Relaxed structures from a DFT study of the aqueous cleavage of the Hf-N bond of Hf(NH2)3-NHHf(NH2)3 (a cluster model of a nitrogen-rich nitride of Hf) by acid hydrolysis with H3O⁺; 3 further explicit waters, hydrolysis

They can include metastable forms and fragments. Learned potentials proposed many of the starting structures.

The reactants' complex (22 H, 2 Hf, 7 N and 4 O atoms, charge +1, singlet), relaxed in B3LYP-D4 in a continuum of water:
35
pbc="F F F"
N -0.978 3.182 2.151
Hf -0.148 2.25 0.496
N -1.036 1.624 -1.619
N -0.073 4.252 -0.773
N -0.696 0.113 0.894
Hf 0.389 -1.633 -0.232
N 1.508 -1.496 1.91
N -1.208 -2.801 1.167
N 1.106 -2.196 -2.455
O 1.833 -0.261 -0.67
O 1.681 2.135 0.798
O 1.227 -3.524 -0.12
O -1.329 -1.325 -1.376
H -1.975 3.368 2.273
H -0.486 3.54 2.97
H -1.919 2.099 -1.831
H -1.218 0.607 -1.661
H 0.455 4.168 -1.647
H 0.378 4.997 -0.234
H 2.441 -1.907 1.82
H 1.061 -1.976 2.696
H 1.652 -0.527 2.205
H -1.693 -0.013 0.695
H -0.835 -3.174 2.043
H 2.106 -2.408 -2.448
H 0.637 -3.018 -2.842
H -1.422 -1.764 -2.231
H -2.027 -2.241 1.416
H 0.971 -1.432 -3.122
H -1.561 -3.608 0.646
H 1.941 0.546 -0.119
H -0.622 -0.022 1.907
H 1.244 -4 0.721
H -1.001 4.604 -1.029
H -0.404 1.842 -2.395

The products' complex (22 H, 2 Hf, 7 N and 4 O atoms, charge +1, singlet), relaxed in B3LYP-D4 in a continuum of water:
35
pbc="F F F"
N 3.023 3.601 0.956
Hf 1.781 1.953 0.852
N 0.039 2.889 -0.337
N -0.073 1.135 2.052
N 2.807 0.767 2.594
Hf -1.461 -1.01 -1.15
N 0.69 -0.871 -2.056
N -3.522 -1.7 -0.204
N -0.979 -3.522 -1.34
O -2.285 -1.39 -3.009
O 2.402 0.88 -0.516
O -1.739 0.849 -1.035
O -0.629 -1.342 0.727
H 2.921 4.363 1.63
H 3.836 3.801 0.373
H -0.661 2.153 -0.621
H -0.473 3.613 0.176
H -0.31 0.198 1.659
H 0.085 1.006 3.055
H 0.673 -0.488 -3.006
H 1.165 -1.775 -2.126
H 1.311 -0.249 -1.495
H 3.82 0.714 2.444
H -3.631 -2.718 -0.176
H -0.682 -3.794 -2.28
H -1.806 -4.089 -1.132
H -0.349 -2.19 1.093
H -3.63 -1.372 0.76
H -0.247 -3.847 -0.702
H -4.326 -1.34 -0.727
H -2.36 -2.26 -3.422
H 2.675 1.195 3.516
H 2.477 -0.201 2.673
H -0.917 1.708 1.97
H 0.376 3.333 -1.195
